Relaxed surfaces of In5Sc4Pd2 (Pbam)

Miller indices refer to the conventional cell with roughly a = 17.7 Å, b = 7.9 Å, c = 3.3 Å. A slab's termination, or an adsorbate's site, needn't be the most stable one. Unless it was free, the lattice is the bulk crystal's, which may come from another functional.

A (110) slab (40 In, 16 Pd and 32 Sc atoms), relaxed in r2SCAN:
88
Lattice="6.8867 0 0 0 19.3928 0 0 0 28.851" pbc="T T F"
In 0 6.966 7.358
In 0 16.175 7.595
Sc 0 11.102 8.038
In 1.762 13.711 8.136
In 5.125 13.711 8.136
Sc 3.443 11.262 8.245
In 1.711 4.333 8.903
In 5.176 4.333 8.903
In 1.857 8.787 8.937
In 5.029 8.787 8.937
Pd 1.597 1.567 9.263
Pd 5.289 1.567 9.263
Sc 0 18.746 9.36
Sc 3.443 18.95 9.38
In 1.885 16.206 9.971
In 5.002 16.206 9.971
Pd 1.557 11.559 10.146
Pd 5.33 11.559 10.146
Sc 3.443 6.491 10.335
Sc 0 6.4 10.529
Sc 3.443 13.593 10.946
Sc 0 13.807 10.903
Sc 3.443 2.73 10.975
Sc 0 2.814 11.127
Sc 0 9.761 11.383
Sc 3.443 9.988 11.404
In 1.703 0.208 11.775
In 5.184 0.208 11.775
Pd 1.838 4.857 11.833
Pd 5.048 4.857 11.833
Sc 0 17.022 12.391
Sc 3.443 17.105 12.447
In 1.813 7.585 12.723
In 5.074 7.585 12.723
Pd 1.785 15 12.704
Pd 5.101 15 12.704
In 1.661 12.099 12.994
In 5.225 12.099 12.994
In 1.749 2.702 13.753
In 5.137 2.702 13.753
Sc 0 5.309 14.005
Sc 3.443 5.255 14.131
In 3.443 0.02 14.446
In 0 9.597 14.412
In 3.443 9.795 14.439
In 0 19.373 14.405
Sc 0 14.138 14.72
Sc 3.443 14.083 14.846
In 1.694 16.691 15.098
In 5.193 16.691 15.098
In 1.782 7.294 15.857
In 5.105 7.294 15.857
Pd 1.658 4.393 16.147
Pd 5.229 4.393 16.147
In 1.631 11.808 16.128
In 5.256 11.808 16.128
Sc 0 2.288 16.404
Sc 3.443 2.371 16.46
Pd 1.605 14.536 17.018
Pd 5.282 14.536 17.018
In 1.741 19.185 17.076
In 5.146 19.185 17.076
Sc 0 9.405 17.447
Sc 3.443 9.632 17.468
Sc 3.443 16.579 17.724
Sc 3.443 5.586 17.948
Sc 0 5.8 17.905
Sc 0 16.662 17.876
Sc 3.443 12.992 18.322
Sc 0 12.901 18.516
Pd 1.886 7.834 18.705
Pd 5 7.834 18.705
In 1.558 3.187 18.88
In 5.328 3.187 18.88
Sc 0 0.442 19.471
Sc 3.443 0.646 19.491
Pd 1.846 17.825 19.588
Pd 5.041 17.825 19.588
In 1.586 10.606 19.914
In 5.301 10.606 19.914
In 1.733 15.06 19.948
In 5.154 15.06 19.948
Sc 0 8.131 20.606
In 1.681 5.682 20.715
In 5.205 5.682 20.715
Sc 3.443 8.291 20.813
In 3.443 3.217 21.256
In 3.443 12.427 21.493
